Relaxed point defects in Bi2O3 (P-421c)

Each is one defect in a periodic cell, named by the atoms that it adds and removes. Nearby atoms may have rearranged, and its site needn't be the most stable one. Unless it was free, the lattice is the bulk crystal's, which may come from another functional.

Ge in place of one Bi atom (Bi47GeO72, charge -1), relaxed in r2SCAN:
120
Lattice="-7.8511 7.8511 5.6365 -7.8511 -7.8511 5.6365 7.8511 7.8511 11.2731" pbc="T T T"
O -1.647 1.48 2.617
O -3.912 0.02 3.346
O 1.088 1.607 3.362
Bi -1.89 4.111 4.162
Bi -5.808 -0.203 4.275
Bi -2.041 0.207 4.329
O -0.007 3.985 5.151
O -5.3 -2.304 5.354
O -2.485 2.25 5.415
O -5.396 5.645 5.438
O -5.564 2.555 5.933
O -2.281 5.321 5.911
O 2.255 2.551 5.973
O -3.927 -0.002 6.167
Bi -8.059 -2.233 6.954
Bi -7.632 2.049 6.993
Bi 0.201 2.044 6.995
Bi -0.237 5.82 6.978
Bi -8.016 5.858 7.027
Bi -4.137 -1.906 7.099
Bi -3.713 1.886 7.129
Bi -4.12 5.975 7.107
Ge -7.808 -5.979 7.451
O -0.03 3.937 7.939
O -7.904 -4.103 7.968
O -7.854 3.93 7.955
O -6.182 -1.485 8.185
O -9.509 1.418 8.166
O -1.664 1.417 8.21
O 1.653 6.431 8.172
O -6.178 6.366 8.285
O -9.281 -1.728 8.692
O -6.437 1.643 8.721
O 1.396 1.668 8.732
O -9.251 6.2 8.749
O -1.446 6.215 8.712
O -11.755 0.038 8.959
O -3.928 -0.011 8.973
O -3.983 7.927 8.985
Bi -6.001 -4.194 9.816
Bi -5.927 3.701 9.819
Bi 1.898 3.728 9.782
Bi -9.695 4.133 9.818
Bi -1.896 4.16 9.797
Bi -5.826 -0.26 9.902
Bi -9.833 0.158 9.863
Bi -2.043 0.206 9.934
Bi 2.042 7.636 9.896
Bi -2.077 8.109 9.907
Bi -13.637 0.011 9.966
Bi -5.824 7.59 9.995
O 0.005 3.961 10.724
O -7.802 3.98 10.763
O -5.323 -2.287 10.977
O -13.049 2.279 11.006
O -2.518 2.279 11.004
O -5.284 5.54 11.046
O 2.534 5.579 10.997
O -2.529 10.135 11.044
O -10.06 2.231 11.095
O -5.587 2.484 11.541
O 2.262 2.513 11.503
O -2.254 5.356 11.541
O -10.09 5.332 11.556
O -11.679 -0.009 11.775
O -3.94 -0.004 11.784
O -3.925 7.852 11.834
O 3.924 7.869 11.793
Bi 0.176 2.06 12.535
Bi -11.543 1.944 12.585
Bi -7.668 2.04 12.634
Bi -8.051 5.824 12.64
Bi -0.226 5.853 12.598
Bi -4.133 -1.903 12.718
Bi -3.724 1.885 12.736
Bi 3.725 5.978 12.735
Bi 4.112 9.785 12.683
Bi 0.215 9.906 12.683
Bi -4.104 5.957 12.78
Bi -3.72 9.747 12.778
O -0.038 3.941 13.498
O -7.836 3.936 13.582
O 0.028 11.809 13.606
O -1.647 1.405 13.785
O -6.168 6.43 13.841
O 1.657 6.498 13.79
O -9.538 1.489 13.853
O -1.663 9.303 13.872
O 1.426 1.694 14.226
O -1.427 6.233 14.329
O -6.446 1.669 14.386
O -9.251 6.198 14.374
O 1.44 9.546 14.402
O -3.913 -0.016 14.597
O -3.923 7.861 14.639
Bi 1.876 3.74 15.32
Bi -1.872 4.151 15.422
Bi -5.97 3.715 15.461
Bi -9.746 4.148 15.473
Bi 1.91 11.64 15.499
Bi -1.88 12.027 15.473
Bi -2.025 0.264 15.56
Bi -5.819 7.644 15.574
Bi -2.034 8.077 15.588
O 0.026 3.973 16.335
O -7.854 3.92 16.409
O 0.007 11.798 16.419
O -2.695 2.294 16.499
O -5.367 5.601 16.672
O -2.505 10.128 16.653
O -5.611 2.531 17.222
O -2.274 5.313 17.178
O -10.106 5.372 17.185
O -2.25 13.226 17.201
O -3.937 7.865 17.434
Bi -8.018 5.863 18.316
Bi -4.179 5.995 18.419
Bi -3.723 9.757 18.378
O -6.175 6.515 19.479
O -9.246 6.209 20.026

Ge in place of one Bi atom (Bi23GeO36, charge +1), loosely relaxed in HSE06:
60
Lattice="0 7.8511 5.6365 7.8511 0 5.6365 7.8511 7.8511 -5.6365" pbc="T T T"
Ge 8.158 10.017 -3.724
O 6.443 6.187 -2.528
O 11.782 7.839 -2.339
O 9.113 9.523 -2.314
Bi 5.965 8.113 -1.533
Bi 5.961 4.156 -1.428
Bi 9.964 7.519 -1.272
Bi 9.814 11.584 -1.292
O 7.893 11.828 -0.475
O 5.372 10.144 -0.38
O 10.483 5.558 -0.286
O 5.685 5.321 0.32
O 4.121 7.798 0.416
O 11.848 7.88 0.443
O 1.392 2.054 0.507
O 10.158 10.462 0.492
Bi 4.207 9.705 1.341
Bi 12.098 9.811 1.272
Bi 7.723 5.832 1.402
Bi 3.766 5.931 1.367
Bi 11.668 6.001 1.438
Bi 8.063 9.898 1.443
Bi 7.719 13.69 1.403
Bi 4.09 1.808 1.502
Bi 11.58 13.825 1.505
O 14.475 9.119 2.096
O 8.011 3.947 2.338
O 7.896 11.791 2.344
O 6.035 1.451 2.358
O 9.633 6.546 2.44
O 1.691 6.333 2.502
O 6.172 9.374 2.569
O 9.542 14.226 2.642
O 6.571 6.307 3.114
O 11.922 7.966 3.228
O 9.185 9.478 3.2
O 3.905 7.839 3.291
Bi 5.87 4.345 4.112
Bi 5.835 0.323 4.177
Bi 2.014 7.541 4.218
Bi 10.03 7.617 4.209
Bi 9.724 11.495 4.164
Bi 13.868 12.097 4.207
Bi 5.737 8.17 4.276
Bi 9.477 3.435 4.385
O 5.064 2.352 5.02
O 7.663 4.068 5.122
O 7.857 11.722 5.14
O 10.413 5.465 5.334
O 5.035 10.16 5.288
O 2.465 5.569 5.462
O 5.517 5.41 5.89
O 10.099 10.3 5.913
O 13.524 13.266 5.92
O 3.876 7.829 6.15
Bi 8.096 9.943 6.94
Bi 7.657 5.775 6.979
O 7.809 3.877 7.954
O 6.484 6.239 8.706
O 9.029 9.408 8.778

Ge in place of one Bi atom (Bi23GeO36, atomic moments summing to 0.7 μB), relaxed in HSE06:
60
Lattice="0 7.8511 5.6365 7.8511 0 5.6365 7.8511 7.8511 -5.6365" pbc="T T T"
O 6.459 6.185 -2.551
O 9.145 9.479 -2.466
O 11.777 7.812 -2.333
Bi 5.953 4.172 -1.458
Bi 5.928 8.121 -1.504
Bi 9.766 11.541 -1.39
Bi 9.924 7.546 -1.343
O 7.872 11.796 -0.518
O 10.418 5.564 -0.286
O 5.336 10.121 -0.341
O 5.642 5.346 0.281
O 10.124 10.391 0.375
O 1.862 2.374 0.501
O 3.956 7.829 0.487
O 11.816 7.858 0.468
Bi 12.076 9.777 1.306
Bi 7.673 5.821 1.369
Bi 3.752 5.949 1.419
Bi 11.618 5.979 1.429
Bi 4.165 9.729 1.378
Bi 8.069 9.883 1.409
Bi 7.683 13.673 1.367
Bi 4.07 1.832 1.477
Bi 11.578 13.795 1.457
Ge 0.306 2.091 1.719
O 7.876 3.932 2.286
O 14.266 9.228 2.333
O 7.871 11.775 2.298
O 6.093 1.389 2.387
O 1.693 6.316 2.548
O 9.587 6.475 2.477
O 6.165 9.334 2.557
O 9.537 14.194 2.6
O 6.5 6.279 3.081
O 9.21 9.482 3.156
O 3.9 7.829 3.327
O 11.863 7.896 3.28
Bi 5.931 4.275 4.115
Bi 5.832 0.277 4.187
Bi 2.01 7.554 4.249
Bi 9.978 7.603 4.227
Bi 9.72 11.52 4.166
Bi 13.847 12.045 4.175
Bi 9.639 3.553 4.345
Bi 5.753 8.15 4.271
O 5.152 2.304 5.097
O 7.766 4.077 5.073
O 7.839 11.747 5.102
O 5.069 10.155 5.285
O 2.494 5.539 5.399
O 10.406 5.499 5.364
O 5.555 5.372 5.886
O 10.096 10.356 5.919
O 13.489 13.211 5.905
O 3.858 7.826 6.152
Bi 7.673 5.722 6.984
Bi 8.078 9.905 6.98
O 7.84 3.824 7.917
O 6.482 6.175 8.714
O 9.115 9.434 8.764

Ge in place of one Bi atom (Bi23GeO36, charge -1), loosely relaxed in HSE06:
60
Lattice="0 7.8511 5.6365 7.8511 0 5.6365 7.8511 7.8511 -5.6365" pbc="T T T"
Ge 7.936 9.747 -3.792
O 6.443 6.211 -2.515
O 11.741 7.867 -2.318
O 8.987 9.482 -2.262
Bi 5.981 4.162 -1.465
Bi 9.711 11.57 -1.386
Bi 9.893 7.571 -1.343
Bi 5.791 8.088 -1.316
O 7.839 11.856 -0.48
O 2.613 2.236 -0.258
O 10.433 5.52 -0.273
O 5.336 10.118 -0.248
O 5.591 5.321 0.273
O 10.102 10.486 0.415
O 3.905 7.846 0.526
O 11.762 7.854 0.539
Bi 4.145 1.911 1.289
Bi 7.595 5.801 1.304
Bi 4.091 9.74 1.435
Bi 12 9.766 1.398
Bi 8.039 9.908 1.378
Bi 7.65 13.706 1.387
Bi 11.584 13.794 1.405
Bi 3.635 5.981 1.485
Bi 11.575 5.964 1.454
O 7.818 3.908 2.193
O 7.802 11.786 2.297
O 6.178 1.447 2.523
O 1.666 6.467 2.524
O 9.513 6.476 2.487
O 6.165 9.276 2.522
O 14.072 9.325 2.619
O 9.524 14.209 2.601
O 6.416 6.186 3.032
O 9.19 9.492 3.121
O 3.932 7.883 3.32
O 11.778 7.881 3.357
Bi 9.736 3.7 4.063
Bi 9.757 11.546 4.146
Bi 5.789 0.243 4.22
Bi 5.998 4.098 4.152
Bi 9.877 7.61 4.238
Bi 5.843 8.032 4.206
Bi 13.817 12.031 4.204
Bi 2.04 7.815 4.271
O 7.889 3.955 5.036
O 7.886 11.845 5.062
O 5.17 2.25 5.223
O 10.37 5.528 5.368
O 2.465 5.61 5.387
O 5.595 10.098 5.428
O 10.108 10.324 5.841
O 5.583 5.232 5.908
O 13.446 13.224 5.935
O 4.023 7.817 6.125
Bi 7.995 9.874 6.901
Bi 7.659 5.644 7.023
O 7.834 3.778 7.983
O 9.27 9.515 8.576
O 6.419 6.159 8.702

Mo in place of one Bi atom (Bi23MoO36, charge +3), loosely relaxed in r2SCAN:
60
Lattice="0 7.8511 5.6365 7.8511 0 5.6365 7.8511 7.8511 -5.6365" pbc="T T T"
O 9.365 9.573 -2.949
O 6.287 6.233 -2.636
O 11.755 7.729 -2.301
Bi 5.961 4.035 -1.513
Bi 9.918 7.522 -1.259
Bi 13.655 7.999 -1.332
Bi 9.788 11.806 -1.264
Bi 5.641 7.596 -1.023
O 7.835 11.81 -0.487
O 10.242 5.652 -0.171
O 5.477 5.646 0.012
O 5.493 10.151 -0.021
O 2.158 2.456 0.211
O 11.611 7.879 0.543
O 10.09 10.573 0.481
O 3.869 7.857 0.56
O 15.284 8.936 0.843
Mo 0.671 2.361 1.282
Bi 11.894 9.839 1.282
Bi 7.909 9.924 1.411
Bi 7.687 13.756 1.408
Bi 7.746 5.85 1.452
Bi 3.619 5.949 1.521
Bi 11.626 5.992 1.519
Bi 4.081 9.775 1.538
Bi 4.289 1.809 1.593
Bi 11.615 13.828 1.561
O 7.931 3.927 2.338
O 7.748 11.81 2.361
O 1.633 6.346 2.678
O 9.491 6.251 2.742
O 6.168 9.392 2.716
O 9.5 14.126 2.698
O 6.477 6.205 3.125
O 9.263 9.514 3.089
O 3.933 7.796 3.337
O 11.762 7.715 3.4
Bi 9.665 3.891 4.037
Bi 9.675 11.596 4.138
Bi 5.974 4.118 4.179
Bi 2.034 7.749 4.297
Bi 9.838 7.705 4.325
Bi 5.793 8.043 4.34
Bi 13.737 11.947 4.323
O 4.936 2.27 5.043
O 7.861 3.743 5.166
O 7.807 11.785 5.168
O 5.356 10.143 5.446
O 10.129 5.572 5.533
O 2.422 5.673 5.494
O 5.585 5.254 5.942
O 10.14 10.412 5.893
O 13.398 13.35 5.853
O 3.966 7.837 6.192
Bi 8.139 9.907 6.94
Bi 7.58 5.854 7.026
O 7.793 3.823 7.804
O 6.216 9.152 8.143
O 9.394 9.553 8.641
O 6.34 6.118 8.716

Mo in place of one Bi atom (Bi23MoO36, charge +1), loosely relaxed in r2SCAN:
60
Lattice="0 7.8511 5.6365 7.8511 0 5.6365 7.8511 7.8511 -5.6365" pbc="T T T"
O 9.468 9.406 -2.933
O 6.413 6.164 -2.585
O 11.771 7.702 -2.27
Bi 9.741 11.81 -1.351
Bi 9.906 7.462 -1.283
Bi 13.647 7.987 -1.242
Bi 5.707 7.544 -1.072
O 7.822 11.962 -0.492
O 10.299 5.574 -0.179
O 5.349 5.631 -0.117
O 5.521 10.369 0.087
O 2.147 2.484 0.321
O 9.948 10.473 0.346
O 3.981 7.868 0.545
O 11.501 7.892 0.538
O 15.26 8.733 0.976
Bi 7.776 9.902 1.337
Mo 0.597 2.224 1.39
Bi 11.673 9.831 1.364
Bi 7.749 13.742 1.402
Bi 7.793 5.829 1.464
Bi 3.688 5.952 1.481
Bi 4.021 9.791 1.506
Bi 11.728 13.83 1.507
Bi 4.198 1.852 1.641
Bi 11.596 6.018 1.56
O 7.757 11.773 2.322
O 7.923 3.987 2.488
O 6.133 1.425 2.647
O 9.499 6.399 2.653
O 9.604 14.034 2.653
O 1.677 6.251 2.803
O 6.138 9.472 2.784
O 6.32 6.309 2.913
O 9.299 9.503 2.937
O 11.861 7.746 3.325
O 3.875 7.85 3.301
Bi 9.573 3.772 4.123
Bi 9.655 11.536 4.104
Bi 5.96 11.782 4.09
Bi 5.965 4.076 4.252
Bi 2.028 7.733 4.328
Bi 9.867 7.824 4.343
Bi 5.778 7.929 4.334
Bi 13.746 12.109 4.288
O 7.806 11.755 5.122
O 4.887 2.409 5.22
O 7.785 3.485 5.25
O 2.535 5.6 5.468
O 10.034 5.652 5.595
O 5.444 10.193 5.608
O 5.641 5.618 5.713
O 10.133 10.119 5.697
O 13.407 13.556 5.815
O 3.919 7.881 6.212
Bi 7.782 6.102 6.992
Bi 7.945 9.757 6.981
O 7.644 3.493 7.981
O 9.311 9.511 8.702
O 6.449 6.26 8.769

Mo in place of one Bi atom (Bi23MoO36, charge +3), loosely relaxed in HSE06:
60
Lattice="0 7.8511 5.6365 7.8511 0 5.6365 7.8511 7.8511 -5.6365" pbc="T T T"
O 9.335 9.582 -2.934
O 6.326 6.219 -2.61
O 11.756 7.721 -2.294
Bi 5.965 4.043 -1.505
Bi 13.648 8.015 -1.353
Bi 9.92 7.506 -1.269
Bi 9.793 11.776 -1.234
Bi 5.64 7.58 -1.031
O 7.85 11.812 -0.476
O 10.277 5.651 -0.202
O 5.44 5.65 -0.03
O 5.456 10.188 -0.042
O 2.126 2.476 0.223
O 11.606 7.876 0.541
O 10.118 10.573 0.503
O 3.889 7.857 0.556
O 15.269 9.002 0.878
Mo 0.672 2.386 1.313
Bi 11.917 9.819 1.275
Bi 7.929 9.917 1.439
Bi 7.685 13.739 1.436
Bi 7.739 5.856 1.495
Bi 3.587 5.952 1.481
Bi 11.628 5.986 1.49
Bi 4.102 9.773 1.514
Bi 11.595 13.834 1.55
Bi 4.29 1.802 1.571
O 7.937 3.928 2.339
O 7.751 11.798 2.367
O 1.643 6.38 2.631
O 9.479 6.277 2.711
O 6.17 9.354 2.68
O 9.51 14.134 2.676
O 9.244 9.509 3.114
O 6.491 6.203 3.156
O 3.934 7.8 3.338
O 11.768 7.694 3.4
Bi 9.641 3.858 4.045
Bi 5.962 4.128 4.22
Bi 9.665 11.571 4.163
Bi 2.038 7.736 4.259
Bi 9.855 7.68 4.304
Bi 5.785 8.053 4.322
Bi 13.764 11.962 4.34
O 4.952 2.27 5.054
O 7.843 3.727 5.147
O 7.802 11.776 5.164
O 5.347 10.152 5.437
O 10.137 5.575 5.49
O 2.445 5.66 5.469
O 10.123 10.425 5.923
O 13.401 13.343 5.87
O 5.583 5.236 5.975
O 3.971 7.832 6.194
Bi 8.143 9.915 6.948
Bi 7.564 5.865 7.039
O 7.806 3.858 7.798
O 6.191 9.146 8.126
O 6.389 6.143 8.744
O 9.355 9.539 8.656

Mo in place of one Bi atom (Bi23MoO36, charge +2, atomic moments summing to 0.9 μB), loosely relaxed in HSE06:
60
Lattice="0 7.8511 5.6365 7.8511 0 5.6365 7.8511 7.8511 -5.6365" pbc="T T T"
O 9.423 9.674 -2.8
O 6.359 6.187 -2.597
O 11.767 7.753 -2.315
Bi 9.873 7.656 -1.394
Bi 9.725 11.693 -1.39
Bi 13.642 8.028 -1.34
Bi 5.638 7.545 -1.053
O 7.837 11.773 -0.468
O 10.191 5.709 -0.256
O 5.367 5.622 -0.08
O 5.454 10.18 -0.055
O 2.183 2.386 0.262
O 10.068 10.47 0.366
O 3.885 7.86 0.55
O 11.609 7.883 0.505
O 15.191 8.905 1.136
Mo 0.58 2.36 1.311
Bi 11.827 9.808 1.29
Bi 11.531 5.988 1.425
Bi 7.956 9.935 1.409
Bi 7.653 13.743 1.398
Bi 7.705 5.851 1.523
Bi 3.545 5.953 1.453
Bi 4.109 9.775 1.496
Bi 11.544 13.807 1.511
Bi 4.214 1.809 1.579
O 7.966 3.938 2.391
O 7.797 11.811 2.351
O 1.652 6.461 2.602
O 9.47 6.455 2.57
O 9.488 14.244 2.582
O 6.208 9.385 2.723
O 9.373 9.547 3.032
O 6.521 6.221 3.218
O 11.775 7.691 3.381
O 3.949 7.809 3.363
Bi 5.959 11.858 4.105
Bi 9.689 3.701 4.152
Bi 9.845 7.726 4.243
Bi 9.667 11.639 4.204
Bi 5.967 4.086 4.286
Bi 2.073 7.69 4.318
Bi 5.794 8.073 4.348
Bi 13.774 11.965 4.31
O 4.958 2.279 5.098
O 7.846 3.571 5.229
O 7.779 11.733 5.166
O 2.462 5.627 5.424
O 5.302 10.169 5.44
O 10.071 5.582 5.494
O 10.135 10.469 5.947
O 13.358 13.313 5.854
O 5.589 5.179 6.036
O 3.973 7.821 6.197
Bi 8.116 9.921 7.007
Bi 7.592 5.861 7.087
O 7.953 3.934 7.931
O 6.202 9.179 8.156
O 9.342 9.536 8.71
O 6.443 6.153 8.818

Mo in place of one Bi atom (Bi23MoO36, charge +1), loosely relaxed in HSE06:
60
Lattice="0 7.8511 5.6365 7.8511 0 5.6365 7.8511 7.8511 -5.6365" pbc="T T T"
O 9.328 9.352 -2.87
O 6.442 6.21 -2.593
O 11.774 7.668 -2.258
Bi 9.928 7.398 -1.296
Bi 13.646 7.98 -1.282
Bi 9.761 11.755 -1.306
Bi 5.724 7.547 -1.069
O 7.836 11.963 -0.53
O 10.389 5.549 -0.186
O 5.348 5.656 -0.14
O 5.473 10.419 0.045
O 2.056 2.436 0.405
O 9.95 10.453 0.37
O 11.575 7.921 0.539
O 4.011 7.887 0.567
O 15.207 8.682 0.985
Bi 11.72 9.86 1.316
Mo 0.505 2.164 1.448
Bi 3.68 5.959 1.423
Bi 4.006 9.827 1.442
Bi 7.768 9.903 1.385
Bi 7.772 13.748 1.412
Bi 7.854 5.813 1.506
Bi 11.661 6.037 1.503
Bi 11.76 13.829 1.487
Bi 4.156 1.86 1.604
O 15.324 11.223 2.347
O 7.728 11.786 2.289
O 9.591 6.487 2.549
O 6.091 1.394 2.588
O 7.959 4.045 2.596
O 9.613 14.012 2.648
O 1.737 6.268 2.77
O 6.11 9.503 2.766
O 6.48 6.406 2.979
O 9.191 9.515 3
O 3.909 7.824 3.353
O 11.868 7.781 3.375
Bi 9.633 11.479 4.119
Bi 5.957 11.823 4.098
Bi 9.528 3.651 4.151
Bi 5.986 4.139 4.268
Bi 9.91 7.766 4.296
Bi 5.792 7.991 4.305
Bi 13.764 12.12 4.28
Bi 2.075 7.674 4.35
O 7.797 11.786 5.093
O 4.845 2.503 5.184
O 7.741 3.417 5.259
O 2.561 5.554 5.471
O 10.081 5.7 5.539
O 5.289 10.26 5.557
O 5.647 5.672 5.71
O 10.133 10.098 5.702
O 13.453 13.604 5.774
O 3.891 7.878 6.226
Bi 7.825 6.2 7.025
Bi 7.933 9.601 7.023
O 6.51 6.298 8.767
O 9.248 9.449 8.753

V in place of one Bi atom (Bi23O36V, charge +2), loosely relaxed in r2SCAN:
60
Lattice="0 7.8511 5.6365 7.8511 0 5.6365 7.8511 7.8511 -5.6365" pbc="T T T"
O 9.373 9.48 -2.813
O 6.302 6.248 -2.62
O 11.776 7.731 -2.318
Bi 5.946 4.086 -1.545
Bi 9.925 7.562 -1.287
Bi 9.782 11.744 -1.299
Bi 5.63 7.651 -1.019
O 7.852 11.792 -0.472
O 10.252 5.652 -0.169
O 5.432 10.108 -0.092
O 5.432 5.672 -0.023
O 2.015 2.424 0.319
O 11.714 7.88 0.506
O 10.133 10.548 0.491
O 3.856 7.866 0.558
O 15.231 8.931 1.038
Bi 12.006 9.854 1.207
Bi 7.764 5.874 1.435
Bi 7.94 9.945 1.436
Bi 7.664 13.802 1.399
V 0.659 2.238 1.485
Bi 3.611 5.947 1.494
Bi 11.615 6.01 1.512
Bi 4.072 9.798 1.507
Bi 11.598 13.816 1.539
Bi 4.19 1.816 1.574
O 7.899 3.948 2.322
O 7.762 11.842 2.35
O 9.516 6.387 2.626
O 1.646 6.308 2.673
O 6.149 9.434 2.697
O 9.49 14.138 2.701
O 6.521 6.28 3.129
O 9.189 9.544 3.161
O 3.909 7.827 3.337
O 11.762 7.772 3.393
Bi 5.927 4.217 4.108
Bi 9.666 11.625 4.148
Bi 5.841 0.182 4.247
Bi 9.608 3.747 4.17
Bi 2.01 7.701 4.305
Bi 9.828 7.707 4.307
Bi 5.764 8.114 4.34
Bi 13.776 11.964 4.29
O 4.931 2.279 4.926
O 7.746 3.875 5.121
O 7.785 11.82 5.153
O 5.239 10.186 5.405
O 2.444 5.639 5.457
O 10.12 5.57 5.521
O 5.537 5.256 5.937
O 10.113 10.435 5.909
O 13.417 13.286 5.887
O 3.899 7.838 6.173
Bi 8.094 9.925 6.933
Bi 7.615 5.716 6.997
O 7.861 3.745 7.855
O 6.171 9.144 8.055
O 6.383 6.084 8.726
O 9.275 9.519 8.676

V in place of one Bi atom (Bi23O36V, charge +2), loosely relaxed in HSE06:
60
Lattice="0 7.8511 5.6365 7.8511 0 5.6365 7.8511 7.8511 -5.6365" pbc="T T T"
O 9.37 9.493 -2.786
O 6.337 6.238 -2.597
O 11.776 7.715 -2.312
Bi 5.95 4.1 -1.536
Bi 9.927 7.544 -1.298
Bi 9.786 11.721 -1.27
Bi 5.626 7.631 -1.021
O 7.862 11.779 -0.465
O 10.286 5.653 -0.202
O 5.417 5.675 -0.052
O 5.401 10.144 -0.105
O 1.979 2.435 0.334
O 11.708 7.879 0.508
O 10.162 10.552 0.503
O 3.881 7.866 0.559
O 15.244 8.982 1.097
Bi 12.023 9.836 1.198
Bi 7.666 13.787 1.427
Bi 4.191 1.813 1.547
V 0.666 2.249 1.528
Bi 7.75 5.873 1.467
Bi 3.58 5.953 1.472
Bi 11.615 6.006 1.483
Bi 4.093 9.797 1.49
Bi 7.953 9.94 1.454
Bi 11.582 13.821 1.522
O 7.902 3.949 2.317
O 7.76 11.831 2.356
O 1.655 6.358 2.618
O 9.504 6.423 2.587
O 6.152 9.392 2.658
O 9.495 14.151 2.676
O 6.519 6.272 3.145
O 9.186 9.54 3.174
O 3.907 7.833 3.344
O 11.767 7.746 3.401
Bi 5.916 4.229 4.132
Bi 5.832 0.192 4.221
Bi 9.592 3.72 4.191
Bi 9.658 11.596 4.175
Bi 2.013 7.689 4.274
Bi 9.841 7.683 4.28
Bi 5.754 8.124 4.322
Bi 13.796 11.973 4.307
O 4.967 2.276 4.946
O 7.734 3.903 5.101
O 7.779 11.802 5.146
O 2.446 5.633 5.44
O 5.219 10.189 5.385
O 10.145 5.571 5.484
O 5.526 5.252 5.947
O 10.099 10.44 5.936
O 13.417 13.285 5.894
O 3.908 7.834 6.176
Bi 8.102 9.932 6.95
Bi 7.591 5.707 7.005
O 7.861 3.763 7.859
O 6.144 9.148 8.045
O 6.413 6.097 8.736
O 9.234 9.512 8.7

V in place of one Bi atom (Bi23O36V, charge +1, atomic moments summing to 0.9 μB), loosely relaxed in HSE06:
60
Lattice="0 7.8511 5.6365 7.8511 0 5.6365 7.8511 7.8511 -5.6365" pbc="T T T"
O 9.415 9.626 -2.705
O 6.381 6.222 -2.584
O 11.759 7.762 -2.345
Bi 5.952 4.078 -1.561
Bi 9.839 7.736 -1.465
Bi 9.695 11.622 -1.472
Bi 5.628 7.598 -1.039
O 7.839 11.746 -0.481
O 10.164 5.68 -0.227
O 5.368 5.654 -0.097
O 5.43 10.171 -0.079
O 2.149 2.34 0.321
O 10.076 10.442 0.349
O 11.661 7.884 0.48
O 3.9 7.871 0.569
O 15.204 8.913 1.173
Bi 11.882 9.82 1.223
V 0.564 2.309 1.368
Bi 11.517 5.992 1.392
Bi 7.958 9.963 1.401
Bi 7.637 13.797 1.379
Bi 4.15 1.828 1.541
Bi 7.721 5.868 1.517
Bi 3.546 5.968 1.476
Bi 4.116 9.793 1.5
Bi 11.531 13.795 1.474
O 7.774 11.845 2.327
O 7.956 3.953 2.374
O 9.48 6.523 2.537
O 9.469 14.283 2.543
O 1.658 6.47 2.58
O 6.168 9.373 2.665
O 9.276 9.563 3.091
O 6.558 6.244 3.238
O 3.937 7.813 3.37
O 11.771 7.754 3.395
Bi 5.796 0.19 4.249
Bi 5.987 4.112 4.247
Bi 9.838 7.743 4.242
Bi 9.659 11.653 4.219
Bi 9.688 3.638 4.258
Bi 2.058 7.663 4.336
Bi 5.78 8.123 4.348
Bi 13.79 11.965 4.273
O 4.939 2.282 5.011
O 7.813 3.601 5.244
O 7.756 11.759 5.151
O 2.467 5.622 5.393
O 5.21 10.195 5.374
O 10.095 5.575 5.51
O 13.348 13.287 5.839
O 10.125 10.459 5.933
O 5.562 5.153 6.029
O 3.969 7.821 6.175
Bi 8.106 9.925 7.022
Bi 7.612 5.761 7.066
O 7.969 3.886 7.969
O 6.193 9.194 8.114
O 9.303 9.522 8.725
O 6.457 6.138 8.801

Mn in place of one Bi atom (Bi23MnO36, charge +4), loosely relaxed in r2SCAN:
60
Lattice="0 7.8511 5.6365 7.8511 0 5.6365 7.8511 7.8511 -5.6365" pbc="T T T"
Mn 8.135 9.946 -3.782
O 6.19 6.22 -2.781
O 9.31 9.59 -2.717
O 11.813 7.788 -2.305
Bi 9.773 11.787 -1.35
Bi 10.005 7.437 -1.209
Bi 5.711 7.696 -1.159
O 7.855 11.857 -0.494
O 10.415 5.558 -0.22
O 5.466 10.147 -0.113
O 5.65 5.699 -0.019
O 10.123 10.455 0.332
O 0.838 1.874 0.366
O 3.969 7.859 0.493
O 11.77 7.852 0.491
Bi 11.931 9.829 1.264
Bi 7.756 5.815 1.365
Bi 7.917 9.904 1.374
Bi 7.728 13.73 1.369
Bi 3.855 5.955 1.475
Bi 11.805 5.984 1.512
Bi 4.036 9.774 1.472
Bi 11.648 13.837 1.523
Bi 4.282 1.778 1.582
O 14.653 9.084 2.178
O 7.897 3.892 2.288
O 7.798 11.809 2.323
O 1.729 6.105 2.696
O 6.156 9.5 2.71
O 9.525 14.139 2.686
O 9.48 6.096 2.865
O 6.355 6.249 2.921
O 9.248 9.454 3.029
O 3.936 7.817 3.258
O 11.786 7.802 3.325
Bi 9.626 4.166 3.976
Bi 9.714 11.564 4.074
Bi 5.997 11.876 4.086
Bi 5.959 4.249 4.159
Bi 2.013 7.677 4.165
Bi 5.857 0.181 4.296
Bi 5.785 8.079 4.269
Bi 13.766 11.946 4.274
Bi 9.919 7.741 4.35
O 5.184 2.274 5.122
O 7.864 4.353 5.069
O 7.857 11.82 5.116
O 2.518 5.602 5.434
O 5.296 10.158 5.413
O 10.375 5.591 5.457
O 10.117 10.259 5.754
O 13.472 13.341 5.821
O 5.616 5.42 5.916
O 3.908 7.854 6.145
Bi 8.098 9.883 6.854
Bi 7.657 5.852 6.978
O 7.852 3.704 7.826
O 6.172 9.14 8.08
O 9.408 9.34 8.42
O 6.424 6.084 8.696
